Relaxed structures from a DFT study of MoO(OH) adsorbed on Mo(110)

They can include metastable forms and reference structures, such as a clean host or a free molecule. Learned potentials proposed many of the starting structures, and made any amorphous part.

A slab (HMo65O2), relaxed in rev-vdW-DF2 with the first 32 atoms held:
68
Lattice="10.9074 0 0 -3.6358 10.2836 0 0 0 22.5" pbc="T T F"
Mo 0 0 6
Mo 2.727 0 6
Mo 5.454 0 6
Mo 8.181 0 6
Mo -0.909 2.571 6
Mo 1.818 2.571 6
Mo 4.545 2.571 6
Mo 7.272 2.571 6
Mo -1.818 5.142 6
Mo 0.909 5.142 6
Mo 3.636 5.142 6
Mo 6.363 5.142 6
Mo -2.727 7.713 6
Mo 0 7.713 6
Mo 2.727 7.713 6
Mo 5.454 7.713 6
Mo 0.909 1.285 8.226
Mo 3.636 1.285 8.226
Mo 6.363 1.285 8.226
Mo 9.089 1.285 8.226
Mo 0 3.856 8.226
Mo 2.727 3.856 8.226
Mo 5.454 3.856 8.226
Mo 8.181 3.856 8.226
Mo -0.909 6.427 8.226
Mo 1.818 6.427 8.226
Mo 4.545 6.427 8.226
Mo 7.272 6.427 8.226
Mo -1.818 8.998 8.226
Mo 0.909 8.998 8.226
Mo 3.636 8.998 8.226
Mo 6.363 8.998 8.226
Mo 5.493 0.041 10.412
Mo 8.192 0.015 10.449
Mo 0.883 5.119 10.434
Mo 2.717 0.006 10.46
Mo -0.908 2.564 10.474
Mo 1.817 2.561 10.452
Mo 4.542 2.582 10.453
Mo 7.278 2.591 10.473
Mo 3.641 5.145 10.46
Mo 6.358 5.15 10.464
Mo 9.07 5.138 10.464
Mo -2.716 7.713 10.497
Mo -0.014 7.681 10.468
Mo 2.729 7.738 10.468
Mo 5.434 7.724 10.483
Mo -3.632 10.274 10.464
Mo 0.889 9.126 12.531
Mo 0.925 1.224 12.622
Mo 9.067 1.245 12.597
Mo 3.601 1.349 12.625
Mo 6.369 1.269 12.565
Mo 2.736 3.795 12.607
Mo -0.004 3.894 12.583
Mo 5.443 3.883 12.612
Mo 8.187 3.88 12.603
Mo 1.877 6.324 12.639
Mo 7.213 6.426 12.589
Mo 6.339 8.982 12.619
Mo 4.577 6.368 12.687
Mo -0.79 6.455 12.736
Mo -1.911 9.027 12.726
Mo 3.599 8.96 12.736
O 3.123 7.383 13.999
Mo 0.944 7.742 14.406
O -1.199 7.792 14.475
H -1.827 7.524 15.171

A slab (HMo65O2), relaxed in rev-vdW-DF2 with the first 32 atoms held:
68
Lattice="10.9074 0 0 -3.6358 10.2836 0 0 0 22.5" pbc="T T F"
Mo 0 0 6
Mo 2.727 0 6
Mo 5.454 0 6
Mo 8.181 0 6
Mo -0.909 2.571 6
Mo 1.818 2.571 6
Mo 4.545 2.571 6
Mo 7.272 2.571 6
Mo -1.818 5.142 6
Mo 0.909 5.142 6
Mo 3.636 5.142 6
Mo 6.363 5.142 6
Mo -2.727 7.713 6
Mo 0 7.713 6
Mo 2.727 7.713 6
Mo 5.454 7.713 6
Mo 0.909 1.285 8.226
Mo 3.636 1.285 8.226
Mo 6.363 1.285 8.226
Mo 9.089 1.285 8.226
Mo 0 3.856 8.226
Mo 2.727 3.856 8.226
Mo 5.454 3.856 8.226
Mo 8.181 3.856 8.226
Mo -0.909 6.427 8.226
Mo 1.818 6.427 8.226
Mo 4.545 6.427 8.226
Mo 7.272 6.427 8.226
Mo -1.818 8.998 8.226
Mo 0.909 8.998 8.226
Mo 3.636 8.998 8.226
Mo 6.363 8.998 8.226
Mo 2.725 0.014 10.449
Mo 5.491 0.025 10.424
Mo 9.079 5.113 10.434
Mo -0.905 2.56 10.465
Mo 1.812 2.569 10.454
Mo 4.541 2.576 10.464
Mo 7.277 2.569 10.467
Mo 0.91 5.135 10.465
Mo 3.632 5.14 10.461
Mo 6.366 5.145 10.459
Mo -2.722 7.709 10.485
Mo -0.01 7.718 10.456
Mo 2.728 7.724 10.487
Mo 5.451 7.722 10.472
Mo -3.621 10.275 10.475
Mo 4.563 10.273 10.457
Mo 9.077 1.25 12.605
Mo 0.906 1.278 12.607
Mo 3.618 1.324 12.588
Mo 6.376 1.284 12.563
Mo 0.03 3.85 12.612
Mo 5.465 3.848 12.613
Mo 2.717 3.892 12.621
Mo 8.21 3.874 12.58
Mo -0.882 6.425 12.633
Mo 4.625 6.35 12.6
Mo 7.281 6.415 12.611
Mo 6.27 8.974 12.613
Mo 0.87 9.089 12.565
Mo 1.913 6.379 12.708
Mo 3.607 8.924 12.708
Mo -1.894 9.022 12.781
O 2.023 8.027 13.994
Mo -0.054 7.914 14.437
O -1.807 8.777 14.977
H -2.562 8.307 15.373

A slab (HMo65O2), relaxed in rev-vdW-DF2 with the first 32 atoms held:
68
Lattice="10.9074 0 0 -3.6358 10.2836 0 0 0 22.5" pbc="T T F"
Mo 0 0 6
Mo 2.727 0 6
Mo 5.454 0 6
Mo 8.181 0 6
Mo -0.909 2.571 6
Mo 1.818 2.571 6
Mo 4.545 2.571 6
Mo 7.272 2.571 6
Mo -1.818 5.142 6
Mo 0.909 5.142 6
Mo 3.636 5.142 6
Mo 6.363 5.142 6
Mo -2.727 7.713 6
Mo 0 7.713 6
Mo 2.727 7.713 6
Mo 5.454 7.713 6
Mo 0.909 1.285 8.226
Mo 3.636 1.285 8.226
Mo 6.363 1.285 8.226
Mo 9.089 1.285 8.226
Mo 0 3.856 8.226
Mo 2.727 3.856 8.226
Mo 5.454 3.856 8.226
Mo 8.181 3.856 8.226
Mo -0.909 6.427 8.226
Mo 1.818 6.427 8.226
Mo 4.545 6.427 8.226
Mo 7.272 6.427 8.226
Mo -1.818 8.998 8.226
Mo 0.909 8.998 8.226
Mo 3.636 8.998 8.226
Mo 6.363 8.998 8.226
Mo 4.565 2.603 10.42
Mo 8.157 7.683 10.421
Mo 5.451 0.008 10.465
Mo 8.183 -0.001 10.457
Mo -0.894 2.562 10.473
Mo 1.827 2.565 10.472
Mo 7.275 2.569 10.466
Mo -1.815 5.138 10.466
Mo 0.911 5.14 10.458
Mo 3.628 5.146 10.466
Mo 6.361 5.143 10.467
Mo -0.008 7.712 10.462
Mo 2.706 7.727 10.478
Mo 5.448 7.718 10.464
Mo -3.627 10.279 10.472
Mo -0.898 10.275 10.456
Mo 3.645 1.323 12.592
Mo 6.378 1.286 12.589
Mo 9.083 1.276 12.6
Mo 0.003 3.864 12.601
Mo 2.723 3.875 12.599
Mo 5.447 3.851 12.586
Mo 8.176 3.858 12.601
Mo -0.903 6.415 12.589
Mo 1.81 6.427 12.607
Mo 4.551 6.425 12.6
Mo 7.275 6.439 12.586
Mo -1.843 8.975 12.587
Mo 3.641 9.005 12.609
Mo 6.346 8.998 12.602
Mo 0.853 1.316 12.772
Mo 0.969 8.954 12.884
Mo 2.733 0.024 14.512
O 0.612 9.216 14.782
O 1.105 1.195 14.942
H 0.33 0.855 15.423

A slab (HMo65O2), relaxed in rev-vdW-DF2 with the first 32 atoms held:
68
Lattice="10.9074 0 0 -3.6358 10.2836 0 0 0 22.5" pbc="T T F"
Mo 0 0 6
Mo 2.727 0 6
Mo 5.454 0 6
Mo 8.181 0 6
Mo -0.909 2.571 6
Mo 1.818 2.571 6
Mo 4.545 2.571 6
Mo 7.272 2.571 6
Mo -1.818 5.142 6
Mo 0.909 5.142 6
Mo 3.636 5.142 6
Mo 6.363 5.142 6
Mo -2.727 7.713 6
Mo 0 7.713 6
Mo 2.727 7.713 6
Mo 5.454 7.713 6
Mo 0.909 1.285 8.226
Mo 3.636 1.285 8.226
Mo 6.363 1.285 8.226
Mo 9.089 1.285 8.226
Mo 0 3.856 8.226
Mo 2.727 3.856 8.226
Mo 5.454 3.856 8.226
Mo 8.181 3.856 8.226
Mo -0.909 6.427 8.226
Mo 1.818 6.427 8.226
Mo 4.545 6.427 8.226
Mo 7.272 6.427 8.226
Mo -1.818 8.998 8.226
Mo 0.909 8.998 8.226
Mo 3.636 8.998 8.226
Mo 6.363 8.998 8.226
Mo 2.705 0.009 10.447
Mo 7.293 2.59 10.44
Mo -0.009 7.679 10.439
Mo 0.003 0.005 10.454
Mo 8.186 0.004 10.468
Mo -0.896 2.57 10.472
Mo 1.828 2.57 10.466
Mo 4.554 2.568 10.472
Mo -1.815 5.142 10.467
Mo 0.925 5.131 10.463
Mo 3.632 5.138 10.467
Mo 6.363 5.142 10.455
Mo 2.719 7.701 10.484
Mo 5.456 7.718 10.461
Mo 8.175 7.715 10.459
Mo 1.818 10.281 10.456
Mo 0.947 1.288 12.607
Mo 9.111 1.263 12.613
Mo 8.168 3.822 12.579
Mo 0.032 3.882 12.604
Mo 2.738 3.898 12.612
Mo 5.453 3.855 12.619
Mo -0.914 6.405 12.565
Mo 4.637 6.364 12.593
Mo 7.287 6.42 12.613
Mo -1.858 9.018 12.604
Mo 0.769 9.005 12.559
Mo 6.334 8.989 12.619
Mo 3.644 1.298 12.688
Mo 6.351 1.259 12.665
Mo 1.893 6.493 12.699
Mo 3.715 8.94 12.7
O 2.154 8.272 13.959
Mo 1.844 10.25 14.537
O 5.133 1.017 16.072
H 4.998 1.976 16.143

A slab (HMo65O2), relaxed in rev-vdW-DF2 with the first 32 atoms held:
68
Lattice="10.9074 0 0 -3.6358 10.2836 0 0 0 22.5" pbc="T T F"
Mo 0 0 6
Mo 2.727 0 6
Mo 5.454 0 6
Mo 8.181 0 6
Mo -0.909 2.571 6
Mo 1.818 2.571 6
Mo 4.545 2.571 6
Mo 7.272 2.571 6
Mo -1.818 5.142 6
Mo 0.909 5.142 6
Mo 3.636 5.142 6
Mo 6.363 5.142 6
Mo -2.727 7.713 6
Mo 0 7.713 6
Mo 2.727 7.713 6
Mo 5.454 7.713 6
Mo 0.909 1.285 8.226
Mo 3.636 1.285 8.226
Mo 6.363 1.285 8.226
Mo 9.089 1.285 8.226
Mo 0 3.856 8.226
Mo 2.727 3.856 8.226
Mo 5.454 3.856 8.226
Mo 8.181 3.856 8.226
Mo -0.909 6.427 8.226
Mo 1.818 6.427 8.226
Mo 4.545 6.427 8.226
Mo 7.272 6.427 8.226
Mo -1.818 8.998 8.226
Mo 0.909 8.998 8.226
Mo 3.636 8.998 8.226
Mo 6.363 8.998 8.226
Mo 4.523 2.58 10.447
Mo -1.796 5.161 10.44
Mo 1.809 10.25 10.439
Mo 0.003 0.006 10.461
Mo 2.721 0.002 10.459
Mo -0.903 2.575 10.467
Mo 1.821 2.576 10.454
Mo 7.272 2.568 10.456
Mo 0.922 5.141 10.472
Mo 3.646 5.141 10.467
Mo 6.372 5.139 10.472
Mo -2.727 7.713 10.456
Mo 0.003 7.713 10.467
Mo 2.743 7.702 10.464
Mo 5.451 7.709 10.467
Mo 4.537 10.272 10.484
Mo 0.88 1.276 12.619
Mo 3.596 1.306 12.605
Mo 6.222 1.293 12.56
Mo 0.022 3.834 12.612
Mo 2.766 3.859 12.607
Mo -0.921 6.394 12.579
Mo 7.271 6.426 12.619
Mo 1.85 6.453 12.604
Mo 4.556 6.469 12.612
Mo 6.455 8.935 12.593
Mo -1.802 8.991 12.613
Mo 0.903 8.976 12.566
Mo 9.168 1.227 12.7
Mo 8.17 3.83 12.663
Mo 5.463 3.867 12.69
Mo 3.711 9.063 12.698
O 7.607 0.558 13.959
Mo 7.306 2.538 14.536
O 6.987 3.583 16.079
H 6.888 4.543 16.184
